Relaxed surfaces of Ge3Cu10 (C2/m)

Miller indices refer to the conventional cell with roughly a = 8.2 Å, b = 3.7 Å, c = 10.6 Å, beta = 94.4°. A slab's termination, or an adsorbate's site, needn't be the most stable one. Unless it was free, the lattice is the bulk crystal's, which may come from another functional.

A (11-4) slab (40 Cu and 12 Ge atoms), relaxed in r2SCAN:
52
Lattice="4.4745 0 0 2.1883 16.8749 0 0 0 20.5442" pbc="T T F"
Ge 1.49 0.002 7
Ge 1.486 5.198 6.997
Ge 1.506 10.388 6.964
Cu 3.685 1.311 7.139
Cu 1.456 2.602 7.105
Cu 3.688 6.481 7.138
Cu 1.472 7.796 7.065
Cu 3.7 9.105 7.121
Cu 3.692 11.682 7.114
Cu 5.942 12.993 7.098
Cu 3.687 14.323 7.149
Cu 5.931 15.603 7.137
Cu 3.681 3.909 7.164
Cu 4.455 0.003 9.226
Cu 2.185 1.312 9.234
Ge 4.402 2.599 9.208
Cu 2.16 6.487 9.228
Ge 4.411 7.807 9.161
Cu 2.171 9.127 9.212
Cu 4.436 10.406 9.223
Cu 2.174 11.664 9.212
Ge 4.396 13.014 9.151
Cu 2.13 14.302 9.185
Cu 4.391 15.657 9.215
Cu 2.157 3.934 9.253
Cu 4.422 5.21 9.256
Cu 2.927 0.048 11.31
Cu 0.657 1.357 11.319
Cu 2.909 2.577 11.329
Cu 5.126 6.57 11.332
Cu 2.864 7.828 11.321
Cu 5.129 9.107 11.332
Cu 5.141 11.747 11.316
Cu 2.878 13.024 11.289
Cu 5.144 14.3 11.291
Ge 2.898 15.635 11.336
Cu 0.696 3.932 11.359
Ge 2.905 5.22 11.393
Ge 2.89 10.427 11.383
Cu 1.427 0.048 13.405
Cu 1.37 2.632 13.408
Cu 3.613 3.912 13.395
Cu 1.359 5.241 13.446
Cu 3.608 6.553 13.43
Cu 3.6 9.129 13.423
Cu 3.612 11.754 13.407
Cu 3.619 14.325 13.38
Cu 5.844 15.632 13.439
Ge 3.622 1.357 13.544
Cu 1.354 10.438 13.48
Ge 5.814 13.036 13.547
Ge 1.32 7.847 13.58

A (11-4) slab with H added as an adsorbate (80 Cu, 24 Ge and 1 H atoms), relaxed in r2SCAN with the first 52 atoms held:
105
Lattice="8.9489 0 0 2.1883 16.8749 0 0 0 20.5442" pbc="T T F"
Ge 1.486 5.198 5.747
Ge 5.961 5.198 5.747
Ge 1.506 10.388 5.714
Ge 5.981 10.388 5.714
Ge 1.49 0.002 5.75
Ge 5.965 0.002 5.75
Cu 1.472 7.796 5.815
Cu 5.946 7.796 5.815
Cu 5.942 12.993 5.848
Cu 10.416 12.993 5.848
Cu 3.685 1.311 5.889
Cu 8.159 1.311 5.889
Cu 1.456 2.602 5.855
Cu 5.931 2.602 5.855
Cu 3.681 3.909 5.914
Cu 8.156 3.909 5.914
Cu 3.688 6.481 5.888
Cu 8.163 6.481 5.888
Cu 3.7 9.105 5.871
Cu 8.174 9.105 5.871
Cu 3.692 11.682 5.864
Cu 8.167 11.682 5.864
Cu 3.687 14.323 5.899
Cu 8.161 14.323 5.899
Cu 5.931 15.603 5.887
Cu 10.405 15.603 5.887
Ge 4.411 7.807 7.911
Ge 8.885 7.807 7.911
Ge 4.396 13.014 7.901
Ge 8.87 13.014 7.901
Cu 2.13 14.302 7.935
Cu 6.605 14.302 7.935
Cu 4.455 0.003 7.976
Cu 8.93 0.003 7.976
Cu 2.185 1.312 7.984
Cu 6.659 1.312 7.984
Ge 4.402 2.599 7.958
Ge 8.877 2.599 7.958
Cu 2.157 3.934 8.003
Cu 6.631 3.934 8.003
Cu 4.422 5.21 8.006
Cu 8.896 5.21 8.006
Cu 2.16 6.487 7.978
Cu 6.634 6.487 7.978
Cu 2.171 9.127 7.962
Cu 6.646 9.127 7.962
Cu 4.436 10.406 7.973
Cu 8.911 10.406 7.973
Cu 2.174 11.664 7.962
Cu 6.649 11.664 7.962
Cu 4.391 15.657 7.965
Cu 8.866 15.657 7.965
Cu 2.874 13.021 10.035
Cu 7.349 13.027 10.032
Cu 5.141 14.305 10.041
Cu 9.618 14.302 10.038
Cu 7.405 0.05 10.058
Cu 2.928 0.053 10.059
Cu 0.659 1.363 10.059
Cu 5.134 1.357 10.058
Cu 2.912 2.595 10.11
Cu 7.386 2.583 10.072
Cu 5.157 3.942 10.128
Cu 0.714 3.954 10.137
Ge 2.906 5.218 10.06
Ge 7.378 5.217 10.123
Cu 5.11 6.563 10.107
Cu 9.618 6.551 10.117
Cu 2.863 7.806 10.107
Cu 7.337 7.819 10.07
Cu 5.127 9.108 10.075
Cu 9.598 9.105 10.066
Ge 2.888 10.415 10.129
Ge 7.357 10.432 10.118
Cu 9.611 11.749 10.059
Cu 5.136 11.753 10.058
Ge 2.901 15.636 10.083
Ge 7.373 15.638 10.083
Cu 1.425 0.039 12.149
Cu 5.898 0.053 12.147
Cu 8.105 3.916 12.136
Cu 3.612 11.754 12.149
Cu 8.08 11.763 12.148
Cu 3.616 14.32 12.127
Cu 8.091 14.326 12.124
Cu 1.349 2.598 12.161
Cu 5.85 2.635 12.15
Cu 3.61 3.921 12.189
Cu 5.888 5.243 12.189
Cu 8.113 6.557 12.179
Cu 3.596 9.116 12.177
Cu 8.06 9.141 12.159
Cu 5.821 10.44 12.222
Cu 10.294 10.459 12.227
Cu 5.843 15.632 12.188
Cu 10.315 15.633 12.185
Ge 3.622 1.36 12.291
Ge 8.084 1.358 12.294
Cu 1.387 5.24 12.271
Cu 3.621 6.536 12.256
Ge 1.302 7.903 12.316
Ge 5.799 7.853 12.325
Ge 5.815 13.036 12.298
Ge 10.289 13.04 12.294
H 2.928 5.19 13.101

A (11-4) slab with H added as an adsorbate (80 Cu, 24 Ge and 1 H atoms), relaxed in r2SCAN with the first 52 atoms held:
105
Lattice="8.9489 0 0 2.1883 16.8749 0 0 0 20.5442" pbc="T T F"
Ge 1.486 5.198 5.747
Ge 5.961 5.198 5.747
Ge 1.506 10.388 5.714
Ge 5.981 10.388 5.714
Ge 1.49 0.002 5.75
Ge 5.965 0.002 5.75
Cu 1.472 7.796 5.815
Cu 5.946 7.796 5.815
Cu 5.942 12.993 5.848
Cu 10.416 12.993 5.848
Cu 3.685 1.311 5.889
Cu 8.159 1.311 5.889
Cu 1.456 2.602 5.855
Cu 5.931 2.602 5.855
Cu 3.681 3.909 5.914
Cu 8.156 3.909 5.914
Cu 3.688 6.481 5.888
Cu 8.163 6.481 5.888
Cu 3.7 9.105 5.871
Cu 8.174 9.105 5.871
Cu 3.692 11.682 5.864
Cu 8.167 11.682 5.864
Cu 3.687 14.323 5.899
Cu 8.161 14.323 5.899
Cu 5.931 15.603 5.887
Cu 10.405 15.603 5.887
Ge 4.411 7.807 7.911
Ge 8.885 7.807 7.911
Ge 4.396 13.014 7.901
Ge 8.87 13.014 7.901
Cu 2.13 14.302 7.935
Cu 6.605 14.302 7.935
Cu 4.455 0.003 7.976
Cu 8.93 0.003 7.976
Cu 2.185 1.312 7.984
Cu 6.659 1.312 7.984
Ge 4.402 2.599 7.958
Ge 8.877 2.599 7.958
Cu 2.157 3.934 8.003
Cu 6.631 3.934 8.003
Cu 4.422 5.21 8.006
Cu 8.896 5.21 8.006
Cu 2.16 6.487 7.978
Cu 6.634 6.487 7.978
Cu 2.171 9.127 7.962
Cu 6.646 9.127 7.962
Cu 4.436 10.406 7.973
Cu 8.911 10.406 7.973
Cu 2.174 11.664 7.962
Cu 6.649 11.664 7.962
Cu 4.391 15.657 7.965
Cu 8.866 15.657 7.965
Cu 2.875 13.028 10.037
Cu 7.348 13.018 10.033
Cu 5.139 14.297 10.037
Cu 9.613 14.293 10.035
Cu 2.931 0.043 10.056
Cu 7.395 0.039 10.05
Cu 0.658 1.37 10.092
Cu 5.132 1.363 10.067
Cu 2.895 2.58 10.099
Cu 7.393 2.59 10.106
Cu 0.691 3.928 10.068
Cu 5.165 3.931 10.093
Cu 5.128 6.559 10.079
Cu 9.607 6.554 10.102
Cu 2.871 7.834 10.058
Cu 7.339 7.829 10.055
Cu 5.131 9.107 10.078
Cu 9.606 9.102 10.079
Ge 2.891 10.431 10.123
Ge 7.36 10.425 10.124
Cu 5.136 11.747 10.061
Cu 9.615 11.742 10.062
Ge 2.899 15.647 10.085
Ge 7.37 15.627 10.075
Ge 2.881 5.215 10.165
Ge 7.39 5.202 10.17
Cu 5.884 0.032 12.144
Cu 3.657 3.914 12.145
Cu 3.616 14.327 12.124
Cu 8.082 14.313 12.124
Cu 1.422 0.06 12.158
Cu 1.367 2.64 12.219
Cu 5.86 2.627 12.162
Cu 8.102 3.903 12.209
Cu 5.845 5.238 12.193
Cu 3.613 6.555 12.173
Cu 8.055 6.597 12.171
Cu 3.597 9.127 12.166
Cu 8.077 9.142 12.167
Cu 1.358 10.438 12.229
Cu 5.825 10.444 12.229
Cu 3.614 11.757 12.152
Cu 8.09 11.755 12.152
Cu 5.836 15.633 12.184
Cu 10.309 15.612 12.183
Ge 8.065 1.3 12.276
Ge 3.622 1.364 12.289
Cu 1.362 5.259 12.259
Ge 1.324 7.849 12.326
Ge 5.788 7.861 12.323
Ge 5.813 13.036 12.296
Ge 10.291 13.032 12.297
H 0.649 3.968 13.087

A (11-4) slab with H added as an adsorbate (80 Cu, 24 Ge and 1 H atoms), relaxed in r2SCAN with the first 52 atoms held:
105
Lattice="8.9489 0 0 2.1883 16.8749 0 0 0 20.5442" pbc="T T F"
Ge 1.486 5.198 5.747
Ge 5.961 5.198 5.747
Ge 1.506 10.388 5.714
Ge 5.981 10.388 5.714
Ge 1.49 0.002 5.75
Ge 5.965 0.002 5.75
Cu 1.472 7.796 5.815
Cu 5.946 7.796 5.815
Cu 5.942 12.993 5.848
Cu 10.416 12.993 5.848
Cu 3.685 1.311 5.889
Cu 8.159 1.311 5.889
Cu 1.456 2.602 5.855
Cu 5.931 2.602 5.855
Cu 3.681 3.909 5.914
Cu 8.156 3.909 5.914
Cu 3.688 6.481 5.888
Cu 8.163 6.481 5.888
Cu 3.7 9.105 5.871
Cu 8.174 9.105 5.871
Cu 3.692 11.682 5.864
Cu 8.167 11.682 5.864
Cu 3.687 14.323 5.899
Cu 8.161 14.323 5.899
Cu 5.931 15.603 5.887
Cu 10.405 15.603 5.887
Ge 4.411 7.807 7.911
Ge 8.885 7.807 7.911
Ge 4.396 13.014 7.901
Ge 8.87 13.014 7.901
Cu 2.13 14.302 7.935
Cu 6.605 14.302 7.935
Cu 4.455 0.003 7.976
Cu 8.93 0.003 7.976
Cu 2.185 1.312 7.984
Cu 6.659 1.312 7.984
Ge 4.402 2.599 7.958
Ge 8.877 2.599 7.958
Cu 2.157 3.934 8.003
Cu 6.631 3.934 8.003
Cu 4.422 5.21 8.006
Cu 8.896 5.21 8.006
Cu 2.16 6.487 7.978
Cu 6.634 6.487 7.978
Cu 2.171 9.127 7.962
Cu 6.646 9.127 7.962
Cu 4.436 10.406 7.973
Cu 8.911 10.406 7.973
Cu 2.174 11.664 7.962
Cu 6.649 11.664 7.962
Cu 4.391 15.657 7.965
Cu 8.866 15.657 7.965
Cu 2.934 0.037 10.046
Cu 2.879 13.027 10.036
Cu 7.354 13.021 10.035
Cu 5.147 14.296 10.037
Cu 9.623 14.298 10.037
Cu 7.417 0.047 10.056
Cu 5.138 1.349 10.053
Cu 0.666 1.382 10.097
Cu 2.909 2.575 10.095
Cu 7.372 2.579 10.074
Cu 0.688 3.937 10.1
Cu 5.139 3.939 10.137
Ge 2.9 5.215 10.124
Ge 7.372 5.221 10.131
Cu 9.619 6.542 10.117
Cu 5.132 6.573 10.073
Cu 2.869 7.837 10.058
Cu 7.348 7.829 10.059
Cu 5.135 9.112 10.078
Cu 9.607 9.095 10.079
Ge 2.889 10.428 10.124
Ge 7.364 10.427 10.123
Cu 5.139 11.747 10.062
Cu 9.617 11.744 10.063
Ge 2.907 15.646 10.086
Ge 7.381 15.634 10.082
Cu 5.923 0.039 12.148
Cu 8.042 3.915 12.125
Cu 3.622 6.581 12.148
Cu 3.625 14.327 12.124
Cu 8.106 14.317 12.126
Cu 1.447 0.06 12.153
Cu 1.355 2.641 12.233
Cu 5.822 2.627 12.16
Cu 3.596 3.916 12.212
Cu 5.823 5.245 12.198
Cu 8.07 6.559 12.17
Cu 3.608 9.136 12.168
Cu 8.082 9.132 12.165
Cu 1.359 10.438 12.231
Cu 5.835 10.444 12.23
Cu 3.617 11.758 12.152
Cu 8.095 11.755 12.151
Cu 5.859 15.612 12.184
Cu 10.334 15.635 12.182
Ge 3.65 1.308 12.264
Ge 8.092 1.365 12.298
Cu 1.343 5.267 12.269
Ge 1.321 7.854 12.329
Ge 5.808 7.86 12.325
Ge 5.823 13.031 12.299
Ge 10.301 13.036 12.299
H 2.072 3.973 13.068

A (11-4) slab with S added as an adsorbate (80 Cu, 24 Ge and 1 S atoms), relaxed in r2SCAN with the first 52 atoms held:
105
Lattice="8.9489 0 0 2.1883 16.8749 0 0 0 20.5442" pbc="T T F"
Ge 1.486 5.198 5.747
Ge 5.961 5.198 5.747
Ge 1.506 10.388 5.714
Ge 5.981 10.388 5.714
Ge 1.49 0.002 5.75
Ge 5.965 0.002 5.75
Cu 1.472 7.796 5.815
Cu 5.946 7.796 5.815
Cu 5.942 12.993 5.848
Cu 10.416 12.993 5.848
Cu 3.685 1.311 5.889
Cu 8.159 1.311 5.889
Cu 1.456 2.602 5.855
Cu 5.931 2.602 5.855
Cu 3.681 3.909 5.914
Cu 8.156 3.909 5.914
Cu 3.688 6.481 5.888
Cu 8.163 6.481 5.888
Cu 3.7 9.105 5.871
Cu 8.174 9.105 5.871
Cu 3.692 11.682 5.864
Cu 8.167 11.682 5.864
Cu 3.687 14.323 5.899
Cu 8.161 14.323 5.899
Cu 5.931 15.603 5.887
Cu 10.405 15.603 5.887
Ge 4.411 7.807 7.911
Ge 8.885 7.807 7.911
Ge 4.396 13.014 7.901
Ge 8.87 13.014 7.901
Cu 2.13 14.302 7.935
Cu 6.605 14.302 7.935
Cu 4.455 0.003 7.976
Cu 8.93 0.003 7.976
Cu 2.185 1.312 7.984
Cu 6.659 1.312 7.984
Ge 4.402 2.599 7.958
Ge 8.877 2.599 7.958
Cu 2.157 3.934 8.003
Cu 6.631 3.934 8.003
Cu 4.422 5.21 8.006
Cu 8.896 5.21 8.006
Cu 2.16 6.487 7.978
Cu 6.634 6.487 7.978
Cu 2.171 9.127 7.962
Cu 6.646 9.127 7.962
Cu 4.436 10.406 7.973
Cu 8.911 10.406 7.973
Cu 2.174 11.664 7.962
Cu 6.649 11.664 7.962
Cu 4.391 15.657 7.965
Cu 8.866 15.657 7.965
Cu 2.925 0.038 10.044
Cu 7.368 7.848 10.047
Cu 5.141 9.125 10.046
Cu 5.143 11.765 10.047
Cu 2.874 13.017 10.031
Cu 7.349 13.028 10.041
Cu 5.138 14.304 10.036
Cu 9.615 14.299 10.039
Cu 7.402 0.043 10.057
Cu 0.655 1.352 10.051
Cu 5.133 1.362 10.063
Cu 2.909 2.587 10.113
Cu 7.385 2.584 10.076
Cu 0.703 3.943 10.109
Cu 5.156 3.944 10.124
Ge 2.925 5.214 10.121
Cu 5.142 6.576 10.148
Cu 9.6 6.553 10.094
Cu 2.881 7.788 10.123
Cu 9.633 9.109 10.062
Ge 2.894 10.428 10.11
Ge 7.362 10.437 10.129
Cu 9.613 11.751 10.054
Ge 2.897 15.618 10.069
Ge 7.374 15.641 10.081
Ge 7.334 5.228 10.192
Cu 1.418 0.014 12.132
Cu 5.87 2.586 12.142
Cu 8.13 3.902 12.141
Cu 3.659 9.194 12.146
Cu 3.637 11.775 12.146
Cu 3.606 14.317 12.125
Cu 8.099 14.329 12.127
Cu 5.9 0.04 12.156
Cu 1.316 2.576 12.153
Cu 3.542 3.745 12.209
Cu 1.371 5.237 12.184
Cu 8.114 6.597 12.181
Cu 8.134 9.184 12.16
Cu 1.394 10.474 12.221
Cu 5.871 10.526 12.22
Cu 8.124 11.777 12.157
Cu 5.841 15.602 12.183
Cu 10.319 15.632 12.186
Ge 3.601 1.256 12.272
Ge 8.087 1.338 12.293
Cu 5.929 5.208 12.309
Cu 3.59 6.687 12.326
Ge 1.336 7.909 12.316
Ge 5.889 7.987 12.276
Ge 10.304 13.05 12.301
Ge 5.829 13.065 12.308
S 4.251 5.114 13.764

A (11-4) slab with S added as an adsorbate (80 Cu, 24 Ge and 1 S atoms), relaxed in r2SCAN with the first 52 atoms held:
105
Lattice="8.9489 0 0 2.1883 16.8749 0 0 0 20.5442" pbc="T T F"
Ge 1.486 5.198 5.747
Ge 5.961 5.198 5.747
Ge 1.506 10.388 5.714
Ge 5.981 10.388 5.714
Ge 1.49 0.002 5.75
Ge 5.965 0.002 5.75
Cu 1.472 7.796 5.815
Cu 5.946 7.796 5.815
Cu 5.942 12.993 5.848
Cu 10.416 12.993 5.848
Cu 3.685 1.311 5.889
Cu 8.159 1.311 5.889
Cu 1.456 2.602 5.855
Cu 5.931 2.602 5.855
Cu 3.681 3.909 5.914
Cu 8.156 3.909 5.914
Cu 3.688 6.481 5.888
Cu 8.163 6.481 5.888
Cu 3.7 9.105 5.871
Cu 8.174 9.105 5.871
Cu 3.692 11.682 5.864
Cu 8.167 11.682 5.864
Cu 3.687 14.323 5.899
Cu 8.161 14.323 5.899
Cu 5.931 15.603 5.887
Cu 10.405 15.603 5.887
Ge 4.411 7.807 7.911
Ge 8.885 7.807 7.911
Ge 4.396 13.014 7.901
Ge 8.87 13.014 7.901
Cu 2.13 14.302 7.935
Cu 6.605 14.302 7.935
Cu 4.455 0.003 7.976
Cu 8.93 0.003 7.976
Cu 2.185 1.312 7.984
Cu 6.659 1.312 7.984
Ge 4.402 2.599 7.958
Ge 8.877 2.599 7.958
Cu 2.157 3.934 8.003
Cu 6.631 3.934 8.003
Cu 4.422 5.21 8.006
Cu 8.896 5.21 8.006
Cu 2.16 6.487 7.978
Cu 6.634 6.487 7.978
Cu 2.171 9.127 7.962
Cu 6.646 9.127 7.962
Cu 4.436 10.406 7.973
Cu 8.911 10.406 7.973
Cu 2.174 11.664 7.962
Cu 6.649 11.664 7.962
Cu 4.391 15.657 7.965
Cu 8.866 15.657 7.965
Cu 2.937 0.03 10.041
Cu 9.597 9.103 10.038
Cu 2.868 13.02 10.034
Cu 7.347 13.025 10.034
Cu 5.14 14.295 10.037
Cu 9.62 14.308 10.035
Cu 7.415 0.052 10.059
Cu 0.67 1.369 10.063
Cu 5.144 1.351 10.051
Cu 2.916 2.579 10.115
Cu 7.4 2.585 10.056
Cu 5.16 3.935 10.126
Cu 0.71 3.966 10.15
Ge 2.911 5.201 10.134
Ge 7.34 5.228 10.147
Cu 5.108 6.565 10.128
Cu 2.865 7.798 10.116
Cu 7.346 7.824 10.053
Cu 5.135 9.117 10.065
Ge 2.88 10.421 10.111
Ge 7.358 10.437 10.113
Cu 5.132 11.757 10.052
Cu 9.608 11.759 10.053
Ge 2.907 15.633 10.077
Ge 7.38 15.636 10.08
Cu 9.615 6.524 10.165
Cu 1.433 0.031 12.136
Cu 5.906 2.582 12.131
Cu 8.08 3.928 12.13
Cu 8.061 9.166 12.145
Cu 3.615 11.768 12.147
Cu 3.614 14.314 12.125
Cu 8.107 14.319 12.121
Cu 5.914 0.027 12.15
Cu 1.339 2.593 12.174
Cu 3.664 3.719 12.22
Cu 5.819 5.225 12.244
Cu 8.069 6.567 12.19
Cu 3.615 9.186 12.154
Cu 5.832 10.475 12.221
Cu 10.3 10.488 12.212
Cu 8.091 11.77 12.15
Cu 5.85 15.584 12.182
Cu 10.33 15.635 12.182
Ge 3.64 1.235 12.272
Ge 8.104 1.351 12.298
Cu 3.632 6.676 12.309
Ge 1.286 7.947 12.269
Ge 5.834 7.904 12.315
Ge 5.82 13.031 12.307
Ge 10.299 13.054 12.302
Cu 1.37 5.229 12.359
S 3.105 5.117 13.805

A (11-4) slab with S added as an adsorbate (80 Cu, 24 Ge and 1 S atoms), relaxed in r2SCAN with the first 52 atoms held:
105
Lattice="8.9489 0 0 2.1883 16.8749 0 0 0 20.5442" pbc="T T F"
Ge 1.486 5.198 5.747
Ge 5.961 5.198 5.747
Ge 1.506 10.388 5.714
Ge 5.981 10.388 5.714
Ge 1.49 0.002 5.75
Ge 5.965 0.002 5.75
Cu 1.472 7.796 5.815
Cu 5.946 7.796 5.815
Cu 5.942 12.993 5.848
Cu 10.416 12.993 5.848
Cu 3.685 1.311 5.889
Cu 8.159 1.311 5.889
Cu 1.456 2.602 5.855
Cu 5.931 2.602 5.855
Cu 3.681 3.909 5.914
Cu 8.156 3.909 5.914
Cu 3.688 6.481 5.888
Cu 8.163 6.481 5.888
Cu 3.7 9.105 5.871
Cu 8.174 9.105 5.871
Cu 3.692 11.682 5.864
Cu 8.167 11.682 5.864
Cu 3.687 14.323 5.899
Cu 8.161 14.323 5.899
Cu 5.931 15.603 5.887
Cu 10.405 15.603 5.887
Ge 4.411 7.807 7.911
Ge 8.885 7.807 7.911
Ge 4.396 13.014 7.901
Ge 8.87 13.014 7.901
Cu 2.13 14.302 7.935
Cu 6.605 14.302 7.935
Cu 4.455 0.003 7.976
Cu 8.93 0.003 7.976
Cu 2.185 1.312 7.984
Cu 6.659 1.312 7.984
Ge 4.402 2.599 7.958
Ge 8.877 2.599 7.958
Cu 2.157 3.934 8.003
Cu 6.631 3.934 8.003
Cu 4.422 5.21 8.006
Cu 8.896 5.21 8.006
Cu 2.16 6.487 7.978
Cu 6.634 6.487 7.978
Cu 2.171 9.127 7.962
Cu 6.646 9.127 7.962
Cu 4.436 10.406 7.973
Cu 8.911 10.406 7.973
Cu 2.174 11.664 7.962
Cu 6.649 11.664 7.962
Cu 4.391 15.657 7.965
Cu 8.866 15.657 7.965
Cu 2.917 0.028 10.032
Cu 7.406 0.038 10.05
Cu 0.659 1.355 10.046
Cu 7.357 7.851 10.048
Cu 2.87 13.014 10.032
Cu 7.347 13.031 10.036
Cu 5.136 14.286 10.032
Cu 9.609 14.293 10.038
Cu 5.132 1.381 10.096
Cu 2.913 2.602 10.127
Cu 7.364 2.579 10.115
Cu 0.676 3.934 10.103
Cu 5.142 6.571 10.11
Cu 9.616 6.565 10.063
Cu 2.876 7.829 10.056
Cu 5.137 9.122 10.06
Cu 9.619 9.111 10.081
Ge 2.89 10.426 10.117
Ge 7.37 10.44 10.124
Cu 9.613 11.747 10.057
Cu 5.142 11.751 10.057
Ge 2.894 15.616 10.07
Ge 7.367 15.645 10.074
Cu 5.174 3.947 10.156
Ge 2.924 5.199 10.166
Ge 7.359 5.232 10.152
Cu 1.397 0.016 12.132
Cu 5.894 0.021 12.143
Cu 3.622 11.762 12.15
Cu 3.606 14.309 12.121
Cu 8.086 14.316 12.124
Ge 3.567 1.269 12.231
Cu 1.343 2.612 12.158
Cu 8.106 3.929 12.16
Cu 1.346 5.245 12.175
Cu 3.583 6.604 12.175
Cu 8.145 6.608 12.154
Cu 3.617 9.149 12.164
Cu 8.096 9.156 12.168
Cu 1.368 10.455 12.23
Cu 5.845 10.479 12.225
Cu 8.106 11.764 12.152
Cu 5.829 15.592 12.174
Cu 10.308 15.612 12.183
Ge 8.109 1.325 12.275
Cu 5.86 2.555 12.279
Cu 3.561 3.917 12.264
Cu 5.918 5.421 12.286
Ge 1.348 7.883 12.333
Ge 5.828 7.948 12.297
Ge 5.822 13.038 12.305
Ge 10.294 13.034 12.303
S 5.183 4.049 13.803
